Relaxed structures from a DFT study of F at the coincidence interface of Mo(110) with N-terminated WC-type TaN(0001)

They can include metastable forms and reference structures, such as a clean host or a free molecule. Learned potentials proposed many of the starting structures, and made any amorphous part.

A slab (Mo89N56Ta42), relaxed in r2SCAN with the first 43 atoms held:
187
Lattice="0 7.7175 0 -13.6428 0 0 0 0 34.03" pbc="T T F"
Ta -7.311 0.34 13.397
Ta -13.247 1.516 13.412
Ta -2.503 2.002 13.376
Ta -5.38 2.527 13.371
Ta -8.296 3.112 13.43
Ta -0.578 4.255 13.393
Ta -3.467 4.739 13.373
Ta -6.343 5.292 13.394
Ta -12.262 6.477 13.447
Ta -1.54 6.986 13.381
Ta -4.421 7.488 13.366
Ta -10.272 0.92 13.471
Ta -11.268 3.704 13.487
Ta -9.288 5.874 13.455
N -6.949 1.996 14.668
N -7.91 4.771 14.691
N -5.987 6.945 14.685
N -8.869 7.511 14.684
N -12.034 0.483 14.808
N -1.248 0.929 14.797
N -4.09 1.382 14.767
N -9.873 2.564 14.752
N -13.005 3.226 14.801
N -2.207 3.646 14.785
N -5.044 4.138 14.751
N -0.305 5.943 14.792
N -3.147 6.373 14.777
N -10.993 5.407 14.867
Mo -2.553 1.939 16.229
Mo -5.4 2.187 16.242
Mo -0.736 4.326 16.245
Mo -3.5 4.634 16.224
Mo -1.613 6.983 16.233
Mo -4.436 7.294 16.222
Mo -13.432 1.659 16.27
Mo -9.119 4.539 16.331
Mo -6.352 4.677 16.347
Mo -12.505 6.724 16.314
Mo -10.798 1.793 16.408
Mo -8.129 2.03 16.39
Mo -9.86 7.12 16.394
Mo -7.203 7.239 16.376
Mo -11.783 4.179 16.456
Ta -1.444 7.037 5.676
N -1.132 1.021 6.347
N -3.094 6.469 6.342
N -0.137 5.918 6.378
N -3.953 1.467 6.501
N -2.068 3.801 6.513
N -4.983 4.313 6.527
N -11.978 0.372 6.565
N -6.928 2.06 6.553
N -9.899 2.58 6.586
N -12.875 3.176 6.577
N -7.945 4.807 6.568
N -10.931 5.362 6.589
N -5.936 7.043 6.55
N -8.937 7.583 6.586
Ta -5.311 2.599 7.52
Ta -7.338 0.365 7.576
Ta -10.34 0.892 7.612
Ta -13.225 1.512 7.623
Ta -2.395 2.106 7.577
Ta -8.317 3.111 7.588
Ta -11.242 3.65 7.611
Ta -0.478 4.302 7.61
Ta -3.403 4.822 7.562
Ta -6.365 5.346 7.56
Ta -9.314 5.877 7.604
Ta -12.218 6.418 7.644
Ta -4.348 7.547 7.552
N -1.148 1.039 9.13
N -4.116 1.465 9.1
N -7.074 1.995 9.138
N -2.158 3.687 9.127
N -5.11 4.196 9.124
N -3.234 6.397 9.104
N -6.102 6.96 9.137
N -11.883 0.368 9.174
N -9.966 2.559 9.182
N -12.845 3.126 9.185
N -8.033 4.756 9.155
N -10.911 5.327 9.19
N -0.1 5.824 9.157
N -9.002 7.513 9.174
Ta -1.505 6.987 10.377
Ta -7.368 0.347 10.53
Ta -13.204 1.481 10.543
Ta -2.477 2.019 10.498
Ta -5.418 2.549 10.496
Ta -8.339 3.106 10.549
Ta -0.519 4.239 10.53
Ta -3.472 4.77 10.493
Ta -6.395 5.304 10.519
Ta -4.443 7.51 10.486
Ta -10.28 0.912 10.576
Ta -11.246 3.672 10.584
Ta -9.308 5.868 10.569
Ta -12.222 6.428 10.565
N -1.194 0.913 11.942
N -4.103 1.441 11.934
N -5.077 4.194 11.941
N -3.126 6.414 11.918
N -6.046 6.951 11.945
N -11.912 0.386 12.018
N -7.024 2.001 11.956
N -9.955 2.569 12.022
N -12.882 3.149 12.003
N -2.164 3.667 11.952
N -8.002 4.762 11.981
N -10.937 5.335 12.036
N -0.222 5.904 11.964
N -8.981 7.522 11.997
Mo -0.846 0.586 18.501
Mo -6.305 0.712 18.495
Mo -3.575 0.688 18.474
Mo -1.766 3.199 18.495
Mo -7.24 3.283 18.494
Mo -4.483 3.28 18.48
Mo -13.589 5.703 18.544
Mo -8.165 5.828 18.525
Mo -2.664 5.805 18.478
Mo -5.4 5.855 18.477
Mo -11.802 0.551 18.596
Mo -9.061 0.661 18.605
Mo -12.706 3.113 18.619
Mo -9.973 3.195 18.625
Mo -10.877 5.729 18.612
Mo -5.415 1.982 20.74
Mo -2.687 1.954 20.734
Mo -3.6 4.541 20.728
Mo -4.5 7.121 20.732
Mo -1.785 7.086 20.744
Mo -13.616 1.924 20.777
Mo -10.867 1.918 20.819
Mo -8.127 1.941 20.788
Mo -11.796 4.487 20.81
Mo -9.034 4.501 20.796
Mo -6.317 4.547 20.76
Mo -0.88 4.511 20.761
Mo -12.7 7.063 20.787
Mo -9.953 7.063 20.802
Mo -7.215 7.101 20.769
Mo -11.791 0.642 23.009
Mo -3.603 0.647 22.953
Mo -0.88 0.647 22.985
Mo -9.043 0.657 23.005
Mo -6.32 0.656 22.98
Mo -12.701 3.216 23.008
Mo -9.965 3.224 23.009
Mo -7.22 3.244 23.009
Mo -4.507 3.22 22.973
Mo -1.798 3.222 22.983
Mo -13.618 5.791 22.999
Mo -10.867 5.793 23.018
Mo -8.137 5.808 23.014
Mo -5.426 5.788 22.982
Mo -2.694 5.794 22.966
Mo -13.61 1.938 25.245
Mo -8.146 1.925 25.179
Mo -5.432 1.956 25.21
Mo -2.69 1.954 25.199
Mo -11.787 4.503 25.249
Mo -3.623 4.541 25.223
Mo -0.877 4.513 25.234
Mo -9.964 7.061 25.23
Mo -7.195 7.072 25.238
Mo -4.494 7.093 25.157
Mo -1.795 7.105 25.241
Mo -10.863 1.91 25.264
Mo -9.027 4.481 25.252
Mo -6.316 4.512 25.267
Mo -12.701 7.076 25.251
Mo -3.686 0.707 27.339
Mo -9.955 3.151 27.327
Mo -1.812 3.233 27.34
Mo -4.413 3.285 27.312
Mo -8.251 5.7 27.338
Mo -2.716 5.856 27.311
Mo -11.784 0.614 27.365
Mo -8.979 0.56 27.361
Mo -0.89 0.679 27.356
Mo -12.672 3.235 27.361
Mo -10.862 5.773 27.355
Mo -0.003 5.779 27.357
Mo -6.753 1.766 27.516
Mo -5.881 7.163 27.529

A slab (FMo89N56Ta42), relaxed in r2SCAN with the first 43 atoms held:
188
Lattice="0 7.7175 0 -13.6428 0 0 0 0 34.03" pbc="T T F"
Ta -7.311 0.34 13.397
Ta -13.247 1.516 13.412
Ta -2.503 2.002 13.376
Ta -5.38 2.527 13.371
Ta -8.296 3.112 13.43
Ta -0.578 4.255 13.393
Ta -3.467 4.739 13.373
Ta -6.343 5.292 13.394
Ta -12.262 6.477 13.447
Ta -1.54 6.986 13.381
Ta -4.421 7.488 13.366
Ta -10.272 0.92 13.471
Ta -11.268 3.704 13.487
Ta -9.288 5.874 13.455
N -6.949 1.996 14.668
N -7.91 4.771 14.691
N -5.987 6.945 14.685
N -8.869 7.511 14.684
N -12.034 0.483 14.808
N -1.248 0.929 14.797
N -4.09 1.382 14.767
N -9.873 2.564 14.752
N -13.005 3.226 14.801
N -2.207 3.646 14.785
N -5.044 4.138 14.751
N -0.305 5.943 14.792
N -3.147 6.373 14.777
N -10.993 5.407 14.867
Mo -2.553 1.939 16.229
Mo -5.4 2.187 16.242
Mo -0.736 4.326 16.245
Mo -3.5 4.634 16.224
Mo -1.613 6.983 16.233
Mo -4.436 7.294 16.222
Mo -13.432 1.659 16.27
Mo -9.119 4.539 16.331
Mo -6.352 4.677 16.347
Mo -12.505 6.724 16.314
Mo -10.798 1.793 16.408
Mo -8.129 2.03 16.39
Mo -9.86 7.12 16.394
Mo -7.203 7.239 16.376
Mo -11.783 4.179 16.456
N -1.126 0.949 6.517
N -4.05 1.507 6.497
N -6.977 2.057 6.526
N -12.821 3.148 6.547
N -2.1 3.708 6.506
N -5.025 4.264 6.503
N -7.951 4.81 6.543
N -0.152 5.907 6.531
N -3.074 6.466 6.499
N -6.002 7.02 6.512
N -11.848 0.388 6.557
N -9.899 2.596 6.564
N -10.874 5.35 6.565
N -8.926 7.562 6.555
Ta -2.455 2.038 7.529
Ta -5.386 2.59 7.528
Ta -3.431 4.795 7.523
Ta -6.364 5.345 7.542
Ta -1.48 6.996 7.541
Ta -4.408 7.552 7.521
Ta -7.342 0.381 7.556
Ta -10.269 0.921 7.598
Ta -13.179 1.476 7.572
Ta -8.32 3.134 7.576
Ta -11.24 3.676 7.6
Ta -0.507 4.236 7.557
Ta -9.295 5.885 7.591
Ta -12.21 6.433 7.588
N -1.174 0.915 9.124
N -4.11 1.458 9.104
N -7.051 2.009 9.132
N -2.151 3.669 9.113
N -5.092 4.213 9.109
N -8.027 4.767 9.15
N -0.198 5.879 9.139
N -3.13 6.421 9.105
N -6.072 6.968 9.118
N -11.9 0.367 9.166
N -9.969 2.568 9.173
N -12.867 3.125 9.156
N -10.935 5.325 9.175
N -9 7.525 9.162
Ta -7.361 0.352 10.521
Ta -13.203 1.473 10.536
Ta -2.483 2.011 10.493
Ta -5.409 2.554 10.493
Ta -8.336 3.112 10.542
Ta -0.534 4.226 10.519
Ta -3.458 4.762 10.489
Ta -6.385 5.311 10.509
Ta -1.508 6.977 10.504
Ta -4.433 7.515 10.487
Ta -10.284 0.916 10.566
Ta -11.256 3.676 10.572
Ta -9.31 5.872 10.559
Ta -12.229 6.434 10.555
N -4.101 1.441 11.929
N -2.164 3.663 11.944
N -5.073 4.197 11.937
N -3.132 6.407 11.933
N -6.044 6.954 11.939
N -11.914 0.385 12.007
N -1.191 0.92 11.956
N -7.022 2.002 11.95
N -9.959 2.572 12.016
N -12.885 3.145 11.994
N -8.001 4.765 11.974
N -10.94 5.336 12.027
N -0.218 5.893 11.973
N -8.982 7.523 11.99
Mo -0.849 0.585 18.5
Mo -6.306 0.712 18.496
Mo -3.578 0.688 18.474
Mo -1.768 3.198 18.495
Mo -7.241 3.28 18.497
Mo -4.484 3.281 18.482
Mo -13.588 5.702 18.543
Mo -8.165 5.827 18.526
Mo -2.667 5.808 18.474
Mo -5.4 5.856 18.48
Mo -11.803 0.551 18.593
Mo -9.061 0.658 18.605
Mo -12.707 3.113 18.618
Mo -9.973 3.192 18.625
Mo -10.877 5.728 18.61
Mo -5.417 1.982 20.739
Mo -2.695 1.95 20.732
Mo -3.609 4.539 20.732
Mo -4.504 7.122 20.733
Mo -1.79 7.082 20.739
Mo -13.616 1.922 20.773
Mo -10.861 1.915 20.818
Mo -8.124 1.946 20.794
Mo -11.791 4.486 20.812
Mo -9.031 4.502 20.795
Mo -6.32 4.547 20.756
Mo -0.889 4.508 20.758
Mo -12.703 7.061 20.778
Mo -9.952 7.066 20.797
Mo -7.22 7.101 20.774
Mo -11.79 0.639 23.006
Mo -3.616 0.646 22.965
Mo -0.883 0.643 22.971
Mo -9.036 0.655 23.027
Mo -6.323 0.654 22.997
Mo -12.704 3.214 22.994
Mo -9.958 3.216 23.02
Mo -7.233 3.219 23.019
Mo -4.518 3.225 22.979
Mo -1.8 3.22 22.972
Mo -13.621 5.787 22.985
Mo -10.87 5.788 23.003
Mo -8.142 5.797 23.016
Mo -5.429 5.787 22.994
Mo -2.704 5.795 22.971
Mo -13.618 1.934 25.227
Mo -10.879 1.932 25.245
Mo -2.693 1.926 25.19
Mo -11.792 4.511 25.216
Mo -3.611 4.515 25.237
Mo -0.877 4.497 25.216
Mo -12.704 7.072 25.225
Mo -9.961 7.088 25.239
Mo -4.509 7.097 25.201
Mo -1.79 7.079 25.212
Mo -8.133 1.936 25.272
Mo -5.428 1.961 25.255
Mo -9.035 4.49 25.256
Mo -6.318 4.526 25.254
Mo -7.214 7.083 25.25
Mo -9.077 0.569 27.329
Mo -6.271 0.558 27.347
Mo -3.621 0.657 27.345
Mo -0.894 0.682 27.34
Mo -10.08 3.216 27.341
Mo -1.835 3.215 27.349
Mo -13.603 5.751 27.343
Mo -8.256 5.836 27.342
Mo -2.656 5.824 27.306
Mo -11.823 0.604 27.352
Mo -12.674 3.204 27.362
Mo -4.403 3.186 27.392
Mo -10.896 5.767 27.363
Mo -5.461 5.83 27.401
F -5.546 4.237 28.788

A slab (FMo89N56Ta42), relaxed in r2SCAN with the first 43 atoms held:
188
Lattice="0 7.7175 0 -13.6428 0 0 0 0 34.03" pbc="T T F"
Ta -7.311 0.34 13.397
Ta -13.247 1.516 13.412
Ta -2.503 2.002 13.376
Ta -5.38 2.527 13.371
Ta -8.296 3.112 13.43
Ta -0.578 4.255 13.393
Ta -3.467 4.739 13.373
Ta -6.343 5.292 13.394
Ta -12.262 6.477 13.447
Ta -1.54 6.986 13.381
Ta -4.421 7.488 13.366
Ta -10.272 0.92 13.471
Ta -11.268 3.704 13.487
Ta -9.288 5.874 13.455
N -6.949 1.996 14.668
N -7.91 4.771 14.691
N -5.987 6.945 14.685
N -8.869 7.511 14.684
N -12.034 0.483 14.808
N -1.248 0.929 14.797
N -4.09 1.382 14.767
N -9.873 2.564 14.752
N -13.005 3.226 14.801
N -2.207 3.646 14.785
N -5.044 4.138 14.751
N -0.305 5.943 14.792
N -3.147 6.373 14.777
N -10.993 5.407 14.867
Mo -2.553 1.939 16.229
Mo -5.4 2.187 16.242
Mo -0.736 4.326 16.245
Mo -3.5 4.634 16.224
Mo -1.613 6.983 16.233
Mo -4.436 7.294 16.222
Mo -13.432 1.659 16.27
Mo -9.119 4.539 16.331
Mo -6.352 4.677 16.347
Mo -12.505 6.724 16.314
Mo -10.798 1.793 16.408
Mo -8.129 2.03 16.39
Mo -9.86 7.12 16.394
Mo -7.203 7.239 16.376
Mo -11.783 4.179 16.456
N -1.128 0.949 6.517
N -4.052 1.506 6.498
N -6.98 2.056 6.526
N -12.824 3.147 6.547
N -2.102 3.708 6.507
N -5.028 4.263 6.503
N -7.954 4.809 6.543
N -0.155 5.907 6.531
N -3.077 6.466 6.499
N -6.004 7.019 6.512
N -11.851 0.388 6.557
N -9.902 2.596 6.564
N -10.876 5.349 6.565
N -8.929 7.561 6.555
Ta -2.456 2.037 7.529
Ta -5.387 2.59 7.528
Ta -3.432 4.795 7.524
Ta -6.365 5.345 7.542
Ta -1.482 6.996 7.541
Ta -4.409 7.552 7.521
Ta -7.343 0.38 7.556
Ta -10.27 0.921 7.598
Ta -13.18 1.476 7.572
Ta -8.32 3.134 7.576
Ta -11.241 3.676 7.6
Ta -0.508 4.236 7.557
Ta -9.296 5.885 7.591
Ta -12.21 6.433 7.588
N -1.174 0.915 9.124
N -4.11 1.458 9.104
N -7.051 2.01 9.132
N -2.151 3.669 9.113
N -5.092 4.213 9.109
N -8.026 4.767 9.15
N -0.198 5.879 9.139
N -3.13 6.421 9.106
N -6.072 6.968 9.118
N -11.9 0.367 9.166
N -9.969 2.568 9.173
N -12.867 3.125 9.156
N -10.935 5.325 9.175
N -9 7.526 9.162
Ta -7.361 0.352 10.521
Ta -13.203 1.473 10.536
Ta -2.483 2.011 10.494
Ta -5.409 2.554 10.493
Ta -8.336 3.112 10.542
Ta -0.534 4.226 10.519
Ta -3.459 4.762 10.489
Ta -6.385 5.311 10.509
Ta -1.508 6.977 10.504
Ta -4.433 7.515 10.487
Ta -10.284 0.916 10.566
Ta -11.257 3.676 10.572
Ta -9.311 5.872 10.559
Ta -12.229 6.434 10.555
N -4.101 1.441 11.929
N -2.164 3.663 11.944
N -5.073 4.196 11.937
N -3.132 6.407 11.933
N -6.044 6.954 11.939
N -11.914 0.385 12.007
N -1.191 0.92 11.955
N -7.022 2.002 11.95
N -9.959 2.572 12.016
N -12.885 3.145 11.994
N -8.001 4.765 11.974
N -10.94 5.336 12.027
N -0.218 5.893 11.973
N -8.982 7.523 11.99
Mo -0.847 0.582 18.504
Mo -6.305 0.709 18.497
Mo -3.577 0.687 18.47
Mo -1.765 3.196 18.494
Mo -7.243 3.278 18.495
Mo -4.482 3.278 18.482
Mo -13.589 5.701 18.542
Mo -8.166 5.826 18.528
Mo -2.666 5.806 18.476
Mo -5.398 5.853 18.478
Mo -11.803 0.549 18.595
Mo -9.064 0.658 18.602
Mo -12.71 3.112 18.621
Mo -9.973 3.19 18.624
Mo -10.878 5.726 18.609
Mo -2.694 1.947 20.732
Mo -5.413 1.975 20.74
Mo -6.316 4.539 20.749
Mo -3.601 4.527 20.731
Mo -4.505 7.112 20.74
Mo -1.789 7.083 20.738
Mo -13.617 1.918 20.777
Mo -10.865 1.915 20.818
Mo -8.123 1.936 20.791
Mo -11.795 4.482 20.81
Mo -9.037 4.499 20.798
Mo -0.89 4.508 20.764
Mo -12.7 7.057 20.784
Mo -9.953 7.062 20.801
Mo -7.223 7.092 20.761
Mo -11.793 0.636 23.002
Mo -9.041 0.636 23.023
Mo -3.608 0.646 22.971
Mo -0.889 0.638 22.981
Mo -6.317 0.656 23
Mo -12.705 3.21 23.003
Mo -9.96 3.207 23.016
Mo -7.234 3.215 23.001
Mo -4.519 3.219 22.976
Mo -1.799 3.214 22.982
Mo -13.62 5.784 22.997
Mo -10.873 5.779 23.015
Mo -8.133 5.784 23.008
Mo -5.423 5.792 22.973
Mo -2.709 5.78 22.978
Mo -13.618 1.921 25.218
Mo -10.877 1.93 25.248
Mo -8.139 1.92 25.235
Mo -5.418 1.931 25.242
Mo -2.724 1.954 25.227
Mo -11.792 4.497 25.247
Mo -9.045 4.494 25.246
Mo -6.296 4.474 25.25
Mo -3.621 4.505 25.231
Mo -0.883 4.503 25.229
Mo -12.702 7.076 25.233
Mo -9.967 7.069 25.242
Mo -7.209 7.06 25.249
Mo -4.501 7.079 25.187
Mo -1.795 7.075 25.208
Mo -6.305 0.514 27.315
Mo -3.632 0.577 27.303
Mo -0.893 0.654 27.341
Mo -1.717 3.206 27.329
Mo -8.235 5.817 27.329
Mo -2.72 5.847 27.3
Mo -9.073 0.648 27.362
Mo -11.801 0.674 27.356
Mo -12.764 3.23 27.359
Mo -9.893 3.191 27.371
Mo -7.275 3.209 27.423
Mo -5.384 5.727 27.429
Mo -13.6 5.819 27.351
Mo -10.898 5.763 27.37
F -5.913 4.177 28.732

A slab (Mo89N56Ta42), relaxed in r2SCAN with the first 43 atoms held:
187
Lattice="0 7.7175 0 -13.6428 0 0 0 0 34.03" pbc="T T F"
Ta -7.311 0.34 13.397
Ta -13.247 1.516 13.412
Ta -2.503 2.002 13.376
Ta -5.38 2.527 13.371
Ta -8.296 3.112 13.43
Ta -0.578 4.255 13.393
Ta -3.467 4.739 13.373
Ta -6.343 5.292 13.394
Ta -12.262 6.477 13.447
Ta -1.54 6.986 13.381
Ta -4.421 7.488 13.366
Ta -10.272 0.92 13.471
Ta -11.268 3.704 13.487
Ta -9.288 5.874 13.455
N -6.949 1.996 14.668
N -7.91 4.771 14.691
N -5.987 6.945 14.685
N -8.869 7.511 14.684
N -12.034 0.483 14.808
N -1.248 0.929 14.797
N -4.09 1.382 14.767
N -9.873 2.564 14.752
N -13.005 3.226 14.801
N -2.207 3.646 14.785
N -5.044 4.138 14.751
N -0.305 5.943 14.792
N -3.147 6.373 14.777
N -10.993 5.407 14.867
Mo -2.553 1.939 16.229
Mo -5.4 2.187 16.242
Mo -0.736 4.326 16.245
Mo -3.5 4.634 16.224
Mo -1.613 6.983 16.233
Mo -4.436 7.294 16.222
Mo -13.432 1.659 16.27
Mo -9.119 4.539 16.331
Mo -6.352 4.677 16.347
Mo -12.505 6.724 16.314
Mo -10.798 1.793 16.408
Mo -8.129 2.03 16.39
Mo -9.86 7.12 16.394
Mo -7.203 7.239 16.376
Mo -11.783 4.179 16.456
N -1.128 0.951 6.517
N -4.051 1.508 6.498
N -6.978 2.059 6.526
N -12.823 3.149 6.547
N -2.102 3.71 6.507
N -5.027 4.266 6.503
N -7.953 4.812 6.543
N -0.154 5.909 6.531
N -3.076 6.468 6.499
N -6.003 7.021 6.512
N -11.849 0.39 6.557
N -9.901 2.598 6.564
N -10.875 5.352 6.565
N -8.927 7.564 6.555
Ta -2.456 2.038 7.529
Ta -5.386 2.59 7.528
Ta -3.431 4.796 7.523
Ta -6.364 5.345 7.542
Ta -1.481 6.996 7.541
Ta -4.409 7.552 7.521
Ta -7.343 0.381 7.556
Ta -10.27 0.921 7.598
Ta -13.18 1.476 7.572
Ta -8.32 3.134 7.576
Ta -11.24 3.676 7.6
Ta -0.508 4.237 7.557
Ta -9.296 5.886 7.591
Ta -12.21 6.434 7.588
N -1.174 0.915 9.124
N -4.11 1.458 9.104
N -7.051 2.009 9.132
N -2.151 3.668 9.113
N -5.092 4.213 9.109
N -8.027 4.767 9.15
N -0.198 5.879 9.139
N -3.13 6.421 9.105
N -6.072 6.968 9.118
N -11.9 0.366 9.166
N -9.969 2.568 9.173
N -12.867 3.125 9.156
N -10.935 5.325 9.175
N -9 7.525 9.162
Ta -7.361 0.352 10.521
Ta -13.203 1.473 10.536
Ta -2.483 2.011 10.493
Ta -5.409 2.554 10.493
Ta -8.336 3.112 10.542
Ta -0.534 4.226 10.519
Ta -3.458 4.762 10.489
Ta -6.385 5.311 10.509
Ta -1.508 6.977 10.504
Ta -4.433 7.515 10.487
Ta -10.284 0.915 10.566
Ta -11.256 3.676 10.572
Ta -9.311 5.872 10.559
Ta -12.229 6.434 10.555
N -4.101 1.441 11.929
N -2.164 3.663 11.944
N -5.073 4.196 11.937
N -3.132 6.407 11.932
N -6.044 6.954 11.939
N -11.914 0.385 12.007
N -1.191 0.92 11.955
N -7.022 2.002 11.95
N -9.959 2.572 12.016
N -12.885 3.145 11.994
N -8.001 4.765 11.974
N -10.94 5.336 12.027
N -0.218 5.893 11.973
N -8.982 7.523 11.99
Mo -0.848 0.582 18.505
Mo -6.303 0.71 18.498
Mo -3.576 0.688 18.471
Mo -1.764 3.197 18.494
Mo -7.241 3.28 18.494
Mo -4.48 3.278 18.483
Mo -13.588 5.703 18.542
Mo -8.164 5.828 18.529
Mo -2.666 5.807 18.477
Mo -5.396 5.854 18.478
Mo -11.802 0.551 18.595
Mo -9.063 0.659 18.601
Mo -12.711 3.112 18.619
Mo -9.972 3.192 18.624
Mo -10.878 5.727 18.608
Mo -2.694 1.947 20.735
Mo -5.411 1.977 20.739
Mo -6.314 4.542 20.747
Mo -3.601 4.531 20.732
Mo -4.504 7.113 20.742
Mo -1.787 7.083 20.738
Mo -13.617 1.92 20.776
Mo -10.866 1.916 20.814
Mo -8.121 1.938 20.79
Mo -11.794 4.486 20.811
Mo -9.034 4.5 20.794
Mo -0.891 4.51 20.765
Mo -12.701 7.059 20.782
Mo -9.951 7.067 20.799
Mo -7.219 7.095 20.76
Mo -11.791 0.637 23.003
Mo -9.045 0.64 23.013
Mo -3.604 0.648 22.97
Mo -0.889 0.64 22.981
Mo -6.315 0.659 23.002
Mo -12.704 3.211 23.001
Mo -9.96 3.212 23.012
Mo -7.231 3.22 23.002
Mo -4.513 3.223 22.978
Mo -1.793 3.216 22.979
Mo -13.619 5.786 22.998
Mo -10.875 5.783 23.006
Mo -8.133 5.792 23.002
Mo -5.422 5.794 22.979
Mo -2.708 5.784 22.986
Mo -13.613 1.922 25.216
Mo -10.878 1.932 25.247
Mo -8.14 1.93 25.248
Mo -5.406 1.932 25.239
Mo -2.716 1.951 25.227
Mo -11.787 4.496 25.245
Mo -9.052 4.508 25.227
Mo -6.3 4.482 25.24
Mo -3.606 4.502 25.232
Mo -0.879 4.502 25.233
Mo -12.699 7.075 25.232
Mo -9.966 7.071 25.24
Mo -7.228 7.076 25.232
Mo -4.507 7.077 25.221
Mo -1.79 7.073 25.219
Mo -6.32 0.573 27.32
Mo -3.583 0.615 27.319
Mo -0.883 0.661 27.346
Mo -7.314 3.21 27.335
Mo -1.715 3.211 27.332
Mo -13.598 5.821 27.349
Mo -5.435 5.815 27.321
Mo -2.695 5.851 27.313
Mo -9.073 0.599 27.356
Mo -11.801 0.673 27.359
Mo -12.742 3.224 27.363
Mo -9.932 3.198 27.369
Mo -10.874 5.75 27.36
Mo -8.145 5.763 27.355
